Relaxed structures from a DFT study of an O vacancy holding one H in amorphous In-Ga oxide (In:Ga = 1:5)

They can include metastable forms and reference structures, such as a clean host or a free molecule. Learned potentials proposed many of the starting structures, and made any amorphous part.

A periodic cell (Ga60HIn12O107, charge -1), relaxed in HSE06:
180
Lattice="12.9408 0 0 0 12.9408 0 0 0 12.9408" pbc="T T T"
Ga 6.074 5.292 0.12
In 11.953 7.884 0.236
O 9.572 12.34 0.166
Ga 10.046 1.212 0.394
O 8.303 1.838 0.399
O 5.775 1.987 0.42
O 2.876 2.204 0.434
O 5.898 8.604 0.385
Ga 5.043 10.303 0.425
Ga 7.752 8.444 0.459
O 8.58 10.034 0.678
O 7.459 4.274 0.795
In 2.746 0.197 0.882
O 6.481 11.564 0.861
O 0.886 8.274 1.05
Ga 5.631 0.228 1.121
O 0.184 3.297 1.079
Ga 9.352 4.248 1.09
O 11.66 0.635 1.238
O 12.427 5.95 1.214
O 10.429 2.799 1.429
O 11.741 10.87 1.401
Ga 1.943 3.38 1.498
Ga 2.105 6.874 1.473
O 1.345 11.843 1.492
O 2.739 5.069 1.605
O 10.495 8.239 1.639
Ga 7.063 2.568 1.748
In 2.033 9.903 1.7
O 5.394 5.977 1.752
O 7.955 7.226 1.851
H 9.851 5.454 1.978
Ga 12.067 2.215 2.181
In 9.926 10.186 2.224
O 4.284 10.532 2.17
Ga 12.637 12.364 2.253
O 4.232 0.238 2.383
O 6.919 0.824 2.505
O 3.08 8.082 2.61
Ga 4.275 4.824 2.703
O 0.6 1.147 2.831
Ga 6.466 6.99 2.875
O 5.215 3.252 2.956
Ga 12.384 5.995 3.024
Ga 9.548 7.372 3.004
O 8.278 3.215 3.052
O 2.102 3.231 3.362
O 1.24 6.5 3.387
O 9.651 11.904 3.399
Ga 4.33 9.186 3.466
Ga 7.935 12.665 3.556
O 1.278 9.726 3.724
Ga 4.876 12.002 3.699
O 5.986 8.501 3.776
O 9.093 9.017 3.804
O 11.307 7.17 3.927
O 6.675 11.402 3.944
O 11.222 2.241 3.966
O 12.366 11.829 4.053
Ga 9.428 2.326 4.24
O 12.695 4.559 4.172
Ga 1.589 1.625 4.321
O 3.518 5.307 4.328
O 8.778 6.199 4.313
Ga 1.788 8.05 4.349
Ga 1.695 4.807 4.376
O 6.109 5.887 4.372
Ga 4.79 2.28 4.481
In 7.487 4.412 4.559
O 4.078 10.614 4.649
Ga 1.007 11.23 4.811
O 8.514 0.884 4.933
In 7.454 9.698 4.938
O 2.023 12.816 4.928
O 4.848 0.481 4.968
Ga 10.719 11.484 4.992
O 3.445 8.242 5.234
Ga 12.109 3.186 5.292
Ga 11.767 8.188 5.387
O 3.186 2.247 5.513
O 6.191 2.987 5.508
O 9.151 3.63 5.51
In 4.578 6.547 5.577
O 0.699 2.333 5.8
O 0.531 7.562 5.809
O 11.579 9.974 5.798
O 8.981 10.925 5.872
Ga 8.976 6.845 5.995
Ga 3.339 0.353 6.189
O 1.582 4.881 6.277
O 7.579 7.977 6.31
O 1.708 10.479 6.308
O 10.7 12.836 6.35
Ga 3.652 10.034 6.352
Ga 8.742 12.644 6.497
O 10.466 7.736 6.661
O 6.906 12.921 6.686
Ga 6.791 1.829 6.773
O 5.969 9.964 6.836
O 11.352 3.369 6.924
Ga 2.07 3.084 7.05
O 4.002 11.803 7.109
Ga 0.699 6.237 7.176
Ga 9.539 3.754 7.36
O 9.143 5.616 7.393
Ga 5.771 11.722 7.51
O 4.457 6.466 7.582
In 10.564 9.605 7.733
O 8.101 2.676 7.814
O 2.636 1.122 7.87
O 3.715 3.512 7.942
Ga 7.088 8.844 7.861
O 3.155 9.123 7.92
Ga 1.463 9.901 8.01
Ga 10.888 12.825 8.198
O 5.774 1.844 8.308
O 12.093 6.098 8.301
O 9.019 12.805 8.398
O 12.827 9.139 8.526
O 8.511 9.866 8.45
O 0.965 3.365 8.601
Ga 4.568 4.926 8.647
Ga 10.276 6.456 8.631
O 1.655 6.887 8.604
Ga 12.088 3.054 8.657
Ga 3.411 7.477 8.871
O 11.204 11.188 8.902
O 11.838 1.186 8.992
Ga 4.107 1.893 9.05
O 6.378 4.713 9.079
O 10.431 3.749 9.169
O 6.573 7.726 9.22
O 1.394 11.339 9.21
O 6.336 11.628 9.227
Ga 2.198 0.004 9.406
Ga 6.933 2.93 9.352
Ga 8.161 11.496 9.383
O 10.458 8.199 9.46
O 4.001 0.091 9.831
In 0.002 7.413 9.806
O 3.743 5.826 9.989
Ga 7.251 6.125 9.961
O 9.088 5.957 10.068
In 12.68 10.539 10.298
Ga 1.469 3.018 10.438
O 3.856 8.409 10.427
O 3.305 2.745 10.518
O 1.209 1.061 10.571
O 8.186 2.829 10.702
O 5.745 2.322 10.824
O 12.509 3.07 10.827
Ga 12.263 1.058 10.863
Ga 9.968 3.178 10.855
Ga 9.56 9.145 10.892
Ga 5.314 12.214 10.892
O 8.816 10.877 10.956
In 5.846 8.459 11.132
O 0.903 8.882 11.056
O 12.078 6.45 11.437
O 5.537 10.492 11.52
O 12.248 12.213 11.501
O 7.052 12.865 11.469
O 10.579 1.569 11.567
O 6.402 6.313 11.595
O 8.057 8.312 11.559
O 1.598 4.477 11.67
Ga 3.18 5.415 11.682
Ga 9.954 6.382 11.765
Ga 2.589 8.63 11.752
O 11.174 9.679 11.797
Ga 7.185 1.728 11.881
Ga 4.351 2.583 12.122
O 10.222 4.469 12.237
O 4.531 4.418 12.505
In 12.534 4.581 12.451
O 2.768 6.96 12.612
Ga 7.949 11.54 12.584
O 4.364 12.799 12.575
Ga 11.104 11.4 12.69
O 3.157 9.934 12.871

A periodic cell (Ga60HIn12O107, charge +1), relaxed in r2SCAN:
180
Lattice="12.9408 0 0 0 12.9408 0 0 0 12.9408" pbc="T T T"
Ga 6.098 5.316 0.143
O 9.557 12.34 0.078
In 12.101 8.265 0.187
O 6.024 8.614 0.271
Ga 9.992 1.248 0.375
O 8.223 1.73 0.4
O 5.729 1.948 0.373
O 2.862 2.21 0.39
Ga 5.056 10.346 0.402
Ga 7.856 8.352 0.457
O 8.574 9.995 0.665
In 2.719 0.197 0.872
O 7.425 4.268 0.857
O 6.509 11.574 0.88
Ga 5.607 0.219 1.15
O 0.186 3.35 1.06
O 0.962 8.179 1.149
O 11.62 0.585 1.206
O 10.443 2.852 1.343
O 12.113 5.914 1.324
H 11.12 5.771 1.351
O 11.778 10.801 1.377
Ga 1.948 3.36 1.502
Ga 9.336 4.415 1.55
Ga 2.28 6.857 1.521
O 10.519 8.175 1.529
O 1.341 11.803 1.495
O 2.778 5.036 1.599
Ga 7.037 2.568 1.712
O 5.371 6.027 1.754
In 2.1 9.892 1.775
O 7.973 7.158 1.851
Ga 12.046 2.211 2.12
In 9.934 10.136 2.211
O 4.341 10.505 2.169
Ga 12.654 12.36 2.256
O 4.195 0.243 2.408
O 6.864 0.844 2.547
Ga 4.321 4.804 2.71
O 3.151 8.062 2.663
O 0.609 1.149 2.756
O 5.25 3.224 2.924
Ga 6.507 6.942 2.912
Ga 9.592 7.29 2.949
O 8.342 3.195 3.013
Ga 12.418 6.02 3.177
O 2.112 3.2 3.354
O 1.274 6.471 3.396
O 9.64 11.863 3.4
Ga 4.394 9.172 3.493
Ga 7.917 12.653 3.533
O 1.246 9.681 3.744
Ga 4.869 11.993 3.71
O 6.039 8.472 3.793
O 9.129 8.948 3.78
O 11.24 2.193 3.927
O 6.679 11.376 3.949
O 11.312 7.221 3.968
O 12.373 11.837 4.051
Ga 9.449 2.26 4.242
O 12.723 4.533 4.212
Ga 1.586 1.595 4.29
O 3.537 5.265 4.33
O 8.753 6.169 4.272
Ga 4.789 2.236 4.444
Ga 1.73 4.757 4.405
O 6.106 5.832 4.377
Ga 1.798 8.029 4.405
In 7.489 4.351 4.567
O 4.054 10.603 4.639
Ga 1.012 11.208 4.821
O 8.507 0.838 4.936
In 7.482 9.669 4.911
O 2.027 12.794 4.896
O 4.863 0.451 4.991
Ga 10.741 11.501 4.98
Ga 12.108 3.132 5.279
O 3.463 8.221 5.264
O 3.19 2.23 5.495
O 6.183 2.945 5.482
O 9.174 3.58 5.486
Ga 11.779 8.204 5.455
In 4.585 6.509 5.596
O 0.702 2.291 5.784
O 11.595 9.992 5.822
Ga 8.914 6.84 5.94
O 0.527 7.517 5.854
O 9.023 10.85 5.931
Ga 3.322 0.351 6.188
O 1.624 4.86 6.301
O 7.529 7.972 6.33
O 1.714 10.441 6.302
Ga 3.693 9.992 6.356
O 10.665 12.819 6.385
Ga 8.726 12.602 6.525
Ga 6.773 1.773 6.737
O 10.399 7.748 6.694
O 6.897 12.856 6.666
O 5.847 9.933 6.821
O 11.355 3.37 6.901
Ga 2.076 3.038 7.053
O 3.936 11.797 7.125
Ga 0.701 6.173 7.222
Ga 9.527 3.727 7.338
O 9.109 5.588 7.305
Ga 5.709 11.719 7.489
O 4.458 6.48 7.609
In 10.345 9.727 7.622
O 8.088 2.634 7.78
O 2.614 1.149 7.866
Ga 6.97 8.845 7.868
O 3.154 9.092 7.92
O 3.719 3.506 7.951
Ga 1.502 9.935 8.024
O 5.762 1.788 8.277
O 12.056 6.089 8.327
Ga 10.835 12.825 8.252
Ga 10.247 6.56 8.439
O 8.381 9.884 8.439
O 8.96 12.766 8.453
Ga 12.067 3.047 8.626
O 0.942 3.398 8.577
O 12.904 9.164 8.611
Ga 4.548 4.925 8.654
O 1.605 6.804 8.7
Ga 3.34 7.461 8.866
O 11.114 11.159 8.931
O 11.847 1.173 8.987
Ga 4.126 1.92 9.1
O 10.386 3.697 9.129
O 6.366 4.69 9.066
O 1.411 11.36 9.241
O 6.217 11.594 9.213
Ga 6.928 2.887 9.308
O 6.558 7.786 9.331
Ga 2.168 0.053 9.401
O 10.472 8.247 9.415
Ga 8.031 11.492 9.444
In 12.842 7.435 9.824
O 3.951 0.149 9.889
O 9.047 5.995 9.892
Ga 7.194 6.106 9.925
O 3.853 5.898 10.03
In 12.664 10.575 10.268
Ga 1.447 3.084 10.408
O 3.639 8.467 10.417
O 3.285 2.87 10.524
O 1.212 1.128 10.576
O 8.132 2.832 10.71
O 5.691 2.27 10.771
O 12.489 3.099 10.802
Ga 9.924 3.152 10.82
Ga 12.272 1.094 10.862
Ga 9.656 9.159 10.853
Ga 5.26 12.185 10.876
O 8.549 10.613 10.977
In 5.58 8.393 11.145
O 0.705 8.805 11.3
O 7.065 12.798 11.379
O 10.564 1.572 11.55
Ga 9.917 6.243 11.506
O 5.486 10.453 11.489
O 12.3 12.254 11.497
O 1.502 4.634 11.589
O 6.545 6.397 11.646
O 11.783 6.666 11.576
Ga 3.172 5.423 11.671
Ga 7.143 1.668 11.848
Ga 2.471 8.611 11.831
O 11.175 9.793 11.784
O 8.989 7.787 11.96
Ga 4.346 2.63 12.108
O 10.252 4.533 12.088
In 12.446 4.551 12.409
O 4.56 4.459 12.474
Ga 7.933 11.506 12.599
O 4.36 12.631 12.634
O 2.873 6.966 12.653
Ga 11.16 11.521 12.726
O 3.153 9.89 12.907

A periodic cell (Ga60HIn12O107, charge +1), relaxed in HSE06:
180
Lattice="12.9408 0 0 0 12.9408 0 0 0 12.9408" pbc="T T T"
O 9.568 12.346 0.054
Ga 6.1 5.316 0.153
In 12.119 8.265 0.164
O 6.032 8.633 0.233
Ga 10 1.255 0.369
O 8.231 1.729 0.394
O 5.731 1.93 0.389
O 2.874 2.192 0.416
Ga 7.85 8.359 0.446
Ga 5.041 10.367 0.374
O 8.603 9.987 0.649
In 2.759 0.182 0.895
O 7.424 4.262 0.862
O 6.527 11.552 0.865
O 0.187 3.336 1.061
O 0.963 8.193 1.149
Ga 5.639 0.197 1.157
O 11.612 0.589 1.22
O 10.435 2.858 1.349
H 11.153 5.798 1.329
O 12.139 5.893 1.317
O 11.78 10.816 1.368
Ga 1.946 3.349 1.511
Ga 2.271 6.86 1.527
O 10.558 8.159 1.521
O 1.36 11.819 1.513
Ga 9.338 4.428 1.581
O 2.767 5.032 1.615
Ga 7.058 2.556 1.703
O 5.389 6.011 1.78
O 7.962 7.171 1.842
In 2.108 9.897 1.767
Ga 12.033 2.214 2.127
O 4.332 10.488 2.146
In 9.957 10.108 2.193
Ga 12.659 12.365 2.258
O 4.233 0.217 2.415
O 6.903 0.828 2.53
Ga 4.312 4.801 2.715
O 3.149 8.057 2.669
O 0.578 1.153 2.787
Ga 6.524 6.93 2.937
Ga 9.593 7.261 2.921
O 5.235 3.226 2.959
O 8.325 3.202 3.029
Ga 12.418 6.018 3.172
O 2.101 3.194 3.362
O 1.268 6.477 3.396
O 9.645 11.819 3.392
Ga 4.405 9.173 3.471
Ga 7.94 12.637 3.525
O 9.139 8.93 3.748
O 1.274 9.691 3.736
Ga 4.884 11.998 3.739
O 6.051 8.481 3.772
O 11.22 2.23 3.933
O 11.297 7.195 3.97
O 6.689 11.379 3.96
O 12.383 11.817 4.048
O 12.725 4.541 4.215
Ga 1.566 1.598 4.305
Ga 9.435 2.276 4.256
O 3.526 5.262 4.332
O 8.714 6.175 4.266
Ga 1.722 4.756 4.406
O 6.097 5.844 4.415
Ga 1.805 8.037 4.393
Ga 4.777 2.248 4.476
In 7.457 4.345 4.574
O 4.07 10.591 4.633
Ga 1.027 11.208 4.816
O 8.535 0.819 4.917
In 7.509 9.658 4.871
O 2.018 12.805 4.91
O 4.844 0.462 5.002
Ga 10.745 11.492 4.969
Ga 12.104 3.146 5.282
O 3.462 8.214 5.265
Ga 11.763 8.192 5.446
O 3.177 2.235 5.514
O 6.177 2.942 5.508
O 9.13 3.58 5.504
In 4.551 6.497 5.604
O 0.693 2.304 5.793
O 0.515 7.522 5.838
O 11.565 9.974 5.811
Ga 8.9 6.841 5.932
O 9.006 10.848 5.917
Ga 3.31 0.354 6.199
O 1.611 4.868 6.302
O 7.539 8.001 6.317
O 1.721 10.443 6.301
Ga 3.707 9.988 6.357
O 10.664 12.8 6.372
Ga 8.721 12.598 6.508
O 10.384 7.751 6.685
O 6.897 12.883 6.675
Ga 6.765 1.793 6.781
O 5.823 9.935 6.843
O 11.337 3.371 6.896
Ga 2.071 3.051 7.057
O 3.943 11.8 7.116
Ga 0.694 6.192 7.211
Ga 9.516 3.741 7.348
O 9.11 5.602 7.304
Ga 5.713 11.724 7.483
O 4.448 6.47 7.611
In 10.317 9.731 7.601
O 8.077 2.657 7.807
O 2.624 1.144 7.882
Ga 6.961 8.85 7.857
O 3.154 9.089 7.92
O 3.705 3.512 7.968
Ga 1.514 9.944 8.023
Ga 10.84 12.812 8.231
O 5.755 1.819 8.312
O 12.052 6.12 8.316
Ga 10.245 6.581 8.431
O 8.368 9.891 8.421
O 8.97 12.751 8.432
Ga 12.06 3.034 8.615
O 0.932 3.383 8.576
O 12.928 9.168 8.624
Ga 4.546 4.926 8.664
O 1.596 6.809 8.691
Ga 3.33 7.455 8.864
O 11.126 11.146 8.895
O 11.83 1.167 8.979
Ga 4.109 1.923 9.105
O 10.391 3.696 9.128
O 6.36 4.707 9.087
O 1.414 11.362 9.243
O 6.231 11.631 9.205
Ga 6.923 2.912 9.338
O 6.564 7.794 9.33
Ga 2.175 0.047 9.414
O 10.457 8.264 9.402
Ga 8.037 11.487 9.428
In 12.847 7.443 9.816
O 3.952 0.159 9.915
O 9.05 6.008 9.89
Ga 7.199 6.121 9.936
O 3.821 5.881 10.029
In 12.66 10.576 10.251
Ga 1.445 3.075 10.404
O 3.639 8.438 10.423
O 3.283 2.857 10.541
O 1.205 1.125 10.564
O 8.145 2.825 10.716
Ga 12.269 1.091 10.847
O 5.703 2.298 10.805
O 12.493 3.092 10.797
Ga 9.932 3.157 10.818
Ga 9.663 9.161 10.858
Ga 5.271 12.185 10.872
O 8.555 10.615 10.962
In 5.578 8.401 11.13
O 0.705 8.8 11.294
O 7.059 12.8 11.393
Ga 9.937 6.251 11.494
O 5.463 10.45 11.458
O 12.291 12.25 11.475
O 10.578 1.586 11.554
O 1.499 4.614 11.596
O 6.535 6.394 11.649
O 11.793 6.683 11.564
Ga 3.161 5.416 11.676
Ga 2.466 8.599 11.83
O 11.186 9.796 11.775
Ga 7.148 1.667 11.852
O 8.995 7.786 11.955
Ga 4.352 2.639 12.127
O 10.282 4.545 12.067
In 12.452 4.525 12.408
O 4.553 4.466 12.49
Ga 7.95 11.504 12.592
O 2.843 6.952 12.655
Ga 11.166 11.522 12.716
O 4.374 12.578 12.664
O 3.14 9.88 12.897

A periodic cell (Ga60HIn12O107, charge +1), relaxed in r2SCAN:
180
Lattice="12.9408 0 0 0 12.9408 0 0 0 12.9408" pbc="T T T"
Ga 5.854 5.425 0.066
O 9.556 12.308 0.115
In 12.112 8.166 0.23
O 6.076 8.594 0.266
Ga 10.043 1.203 0.382
O 8.331 1.857 0.386
O 5.843 2.09 0.425
O 2.866 2.238 0.418
Ga 7.908 8.293 0.476
Ga 5.141 10.28 0.469
O 8.512 9.982 0.697
In 2.728 0.223 0.822
O 7.29 4.426 0.773
O 6.469 11.646 0.868
O 1.025 8.423 1.013
Ga 5.641 0.333 1.127
O 0.197 3.304 1.074
O 11.671 0.52 1.19
H 7.772 5.138 1.233
O 12.791 6.079 1.153
O 10.558 2.763 1.411
O 11.773 10.762 1.402
O 1.363 11.81 1.424
Ga 1.956 3.392 1.514
Ga 1.968 6.82 1.497
O 10.455 8.117 1.482
O 2.755 5.06 1.613
Ga 7.179 2.621 1.708
O 5.329 6.072 1.76
O 7.996 7.001 1.828
In 2.199 9.947 1.792
Ga 9.997 4.389 1.995
Ga 12.153 2.11 2.143
In 9.921 10.132 2.197
O 4.391 10.472 2.207
O 4.221 0.209 2.343
Ga 12.683 12.287 2.255
O 6.948 0.904 2.526
Ga 4.274 4.846 2.723
O 3.083 8.05 2.663
O 0.658 1.083 2.785
Ga 6.5 6.949 2.914
O 5.266 3.299 2.971
O 8.434 3.309 2.994
Ga 12.355 5.958 2.967
Ga 9.619 7.291 2.979
O 2.079 3.221 3.371
O 1.212 6.499 3.408
O 9.659 11.875 3.372
Ga 4.361 9.113 3.536
Ga 7.943 12.662 3.52
O 6.067 8.506 3.733
O 9.1 8.941 3.741
O 1.269 9.722 3.743
Ga 4.886 11.969 3.673
O 11.351 7.219 3.885
O 6.698 11.394 3.913
O 11.251 2.192 3.952
O 12.374 11.833 4.058
O 12.679 4.553 4.165
Ga 1.61 1.607 4.31
Ga 9.467 2.256 4.291
O 3.5 5.289 4.349
O 8.774 6.162 4.286
Ga 4.802 2.261 4.449
Ga 1.674 4.808 4.384
O 6.102 5.863 4.394
Ga 1.809 8.041 4.355
In 7.472 4.367 4.594
O 4.086 10.596 4.65
Ga 1.013 11.221 4.834
O 4.866 0.458 4.933
O 8.51 0.845 4.936
In 7.472 9.69 4.906
O 2.039 12.798 4.904
Ga 10.731 11.485 4.973
Ga 12.12 3.167 5.284
O 3.481 8.228 5.259
Ga 11.8 8.174 5.398
O 3.203 2.233 5.494
O 6.202 2.946 5.5
O 9.157 3.584 5.508
In 4.556 6.489 5.63
O 0.702 2.303 5.789
O 11.593 9.966 5.792
O 0.551 7.554 5.851
O 9.011 10.871 5.87
Ga 8.935 6.846 5.952
Ga 3.35 0.35 6.169
O 1.577 4.869 6.288
O 7.549 7.977 6.31
O 1.728 10.467 6.314
Ga 3.69 10.015 6.365
O 10.675 12.802 6.385
Ga 8.731 12.59 6.523
O 10.444 7.717 6.669
O 6.902 12.877 6.675
Ga 6.795 1.789 6.768
O 5.903 9.956 6.827
O 11.353 3.37 6.911
Ga 2.06 3.056 7.042
O 3.972 11.809 7.118
Ga 0.699 6.209 7.207
O 9.101 5.59 7.32
Ga 9.536 3.731 7.368
Ga 5.735 11.727 7.518
O 4.47 6.499 7.638
In 10.506 9.673 7.67
O 2.614 1.148 7.846
O 8.099 2.649 7.817
O 3.707 3.528 7.922
Ga 7.045 8.872 7.851
O 3.156 9.111 7.932
Ga 1.479 9.915 8.012
Ga 10.848 12.827 8.249
O 5.765 1.831 8.287
O 12.067 6.086 8.327
O 8.482 9.889 8.401
O 8.974 12.781 8.445
Ga 10.256 6.523 8.46
O 12.833 9.181 8.544
Ga 12.074 3.053 8.646
O 0.948 3.385 8.585
Ga 4.529 4.93 8.67
O 1.604 6.856 8.675
Ga 3.345 7.486 8.897
O 11.847 1.178 8.993
Ga 4.098 1.912 9.036
O 11.112 11.179 8.983
O 6.35 4.712 9.082
O 10.41 3.729 9.16
O 1.406 11.349 9.222
O 6.282 11.588 9.234
Ga 6.931 2.916 9.343
O 6.613 7.837 9.325
Ga 2.189 0.03 9.384
O 10.476 8.216 9.424
Ga 8.105 11.464 9.423
O 3.994 0.109 9.791
In 12.846 7.457 9.807
O 9.036 5.974 9.912
Ga 7.185 6.133 9.924
O 3.803 5.899 10.026
In 12.688 10.581 10.293
Ga 1.451 3.045 10.412
O 3.297 2.802 10.5
O 3.666 8.475 10.459
O 1.224 1.089 10.572
O 8.171 2.907 10.726
O 5.745 2.267 10.795
O 12.487 3.077 10.83
Ga 12.278 1.088 10.869
Ga 9.976 3.179 10.871
Ga 9.682 9.141 10.872
Ga 5.316 12.271 10.874
O 8.556 10.588 10.982
In 5.622 8.501 11.107
O 0.766 8.843 11.193
O 7.129 12.85 11.408
O 1.487 4.596 11.549
Ga 9.942 6.223 11.506
O 11.78 6.694 11.532
O 12.297 12.248 11.517
O 10.565 1.556 11.562
O 6.461 6.452 11.61
O 5.544 10.547 11.552
Ga 3.104 5.431 11.658
O 11.192 9.76 11.811
Ga 7.211 1.725 11.859
Ga 2.477 8.635 11.891
O 8.983 7.758 11.952
Ga 4.349 2.507 12.1
O 10.306 4.55 12.163
O 4.465 4.414 12.427
O 4.402 0.127 12.483
In 12.503 4.617 12.47
Ga 7.916 11.499 12.593
O 2.755 6.944 12.659
Ga 11.174 11.492 12.745
O 3.255 9.941 12.899

A periodic cell (Ga60HIn12O107, charge +1), relaxed in HSE06:
180
Lattice="12.9408 0 0 0 12.9408 0 0 0 12.9408" pbc="T T T"
Ga 5.852 5.429 0.064
O 9.572 12.307 0.09
In 12.106 8.114 0.25
O 6.095 8.602 0.236
Ga 10.056 1.201 0.37
O 8.343 1.854 0.37
O 5.848 2.072 0.436
O 2.881 2.226 0.445
Ga 7.918 8.294 0.475
Ga 5.137 10.272 0.455
O 8.542 9.977 0.682
In 2.763 0.211 0.838
O 7.277 4.422 0.773
O 6.479 11.617 0.847
O 1.01 8.4 1.026
Ga 5.664 0.307 1.124
O 0.206 3.297 1.085
O 11.666 0.526 1.204
H 7.763 5.127 1.232
O 12.72 6.059 1.152
O 10.555 2.77 1.4
O 11.773 10.778 1.411
Ga 1.96 3.385 1.527
Ga 2.017 6.839 1.502
O 10.46 8.117 1.497
O 1.381 11.829 1.453
O 2.75 5.061 1.626
Ga 7.205 2.594 1.693
O 5.331 6.064 1.766
O 7.986 7.011 1.832
In 2.184 9.944 1.767
Ga 9.985 4.392 1.988
Ga 12.141 2.116 2.148
In 9.932 10.122 2.191
O 4.376 10.463 2.184
O 4.252 0.19 2.343
Ga 12.682 12.295 2.266
O 6.985 0.875 2.499
Ga 4.269 4.849 2.734
O 3.088 8.055 2.651
O 0.623 1.089 2.823
Ga 6.494 6.953 2.916
O 5.235 3.301 3.005
O 8.409 3.3 3.003
Ga 12.366 5.977 2.973
Ga 9.609 7.287 2.983
O 2.071 3.223 3.384
O 1.218 6.511 3.398
O 9.665 11.854 3.361
Ga 4.358 9.13 3.52
Ga 7.959 12.646 3.521
O 6.056 8.508 3.729
O 9.09 8.942 3.724
O 1.3 9.734 3.733
Ga 4.894 11.984 3.692
O 11.228 2.24 3.949
O 11.341 7.216 3.89
O 6.693 11.399 3.915
O 12.373 11.807 4.064
O 12.681 4.574 4.169
Ga 1.59 1.616 4.329
Ga 9.449 2.269 4.301
O 8.765 6.16 4.292
Ga 1.808 8.051 4.349
Ga 1.672 4.814 4.388
O 3.491 5.307 4.354
O 6.099 5.872 4.403
Ga 4.784 2.281 4.483
In 7.449 4.363 4.587
O 4.09 10.602 4.644
Ga 1.026 11.228 4.824
O 4.843 0.475 4.942
O 8.527 0.832 4.923
In 7.475 9.689 4.887
O 2.028 12.813 4.921
Ga 10.717 11.474 4.975
O 3.478 8.234 5.246
Ga 12.113 3.19 5.28
Ga 11.782 8.166 5.404
O 3.185 2.241 5.516
O 6.194 2.953 5.52
O 9.114 3.583 5.52
In 4.549 6.506 5.62
O 0.687 2.323 5.797
O 0.54 7.558 5.837
O 11.552 9.949 5.803
O 8.975 10.896 5.829
Ga 8.927 6.843 5.955
Ga 3.34 0.355 6.18
O 1.564 4.876 6.291
O 7.553 7.989 6.298
O 1.724 10.473 6.31
Ga 3.686 10.027 6.36
O 10.671 12.782 6.385
Ga 8.721 12.593 6.515
O 10.437 7.709 6.679
O 6.897 12.908 6.692
Ga 6.785 1.813 6.802
O 5.91 9.963 6.834
O 11.334 3.372 6.901
Ga 2.053 3.068 7.047
O 3.982 11.811 7.111
Ga 0.695 6.225 7.201
O 9.103 5.596 7.325
Ga 9.524 3.739 7.372
Ga 5.743 11.729 7.517
O 4.463 6.493 7.623
In 10.544 9.656 7.703
O 8.09 2.666 7.838
Ga 7.063 8.882 7.838
O 2.623 1.14 7.858
O 3.688 3.531 7.943
O 3.148 9.109 7.918
Ga 1.477 9.919 8.007
Ga 10.848 12.813 8.24
O 5.755 1.868 8.314
O 12.071 6.11 8.325
O 8.507 9.892 8.372
O 8.981 12.765 8.435
Ga 10.261 6.53 8.455
O 12.832 9.188 8.543
Ga 12.066 3.032 8.625
O 0.934 3.369 8.586
Ga 4.529 4.933 8.663
O 1.597 6.877 8.663
Ga 3.342 7.482 8.881
O 11.834 1.17 8.988
Ga 4.085 1.915 9.048
O 11.133 11.178 8.989
O 6.346 4.73 9.092
O 10.419 3.722 9.156
O 1.414 11.342 9.221
O 6.3 11.591 9.229
O 6.637 7.851 9.32
Ga 2.201 0.02 9.389
Ga 6.925 2.94 9.365
O 10.476 8.218 9.435
Ga 8.119 11.445 9.406
O 4.002 0.109 9.803
In 12.85 7.468 9.803
O 9.043 5.984 9.908
Ga 7.193 6.147 9.923
O 3.772 5.885 10.008
In 12.705 10.584 10.299
Ga 1.444 3.034 10.41
O 3.693 8.452 10.444
O 3.289 2.786 10.52
O 1.22 1.078 10.553
O 8.181 2.895 10.725
O 5.749 2.293 10.822
O 12.496 3.058 10.844
Ga 12.28 1.079 10.858
Ga 9.984 3.172 10.863
Ga 9.704 9.139 10.898
Ga 5.322 12.262 10.878
O 8.563 10.576 10.97
In 5.639 8.507 11.09
O 0.795 8.849 11.159
O 7.121 12.845 11.419
Ga 9.962 6.222 11.491
O 11.792 6.707 11.521
O 5.516 10.535 11.534
O 12.305 12.243 11.518
O 10.573 1.554 11.555
O 1.48 4.586 11.55
Ga 3.092 5.427 11.646
O 6.453 6.451 11.601
O 11.218 9.75 11.821
Ga 7.213 1.718 11.856
Ga 2.494 8.627 11.859
O 9.002 7.748 11.96
Ga 4.353 2.526 12.117
O 10.33 4.551 12.135
O 4.456 4.428 12.43
O 4.411 0.089 12.502
In 12.507 4.589 12.478
O 2.749 6.942 12.647
Ga 7.935 11.495 12.585
Ga 11.188 11.482 12.747
O 3.244 9.921 12.89
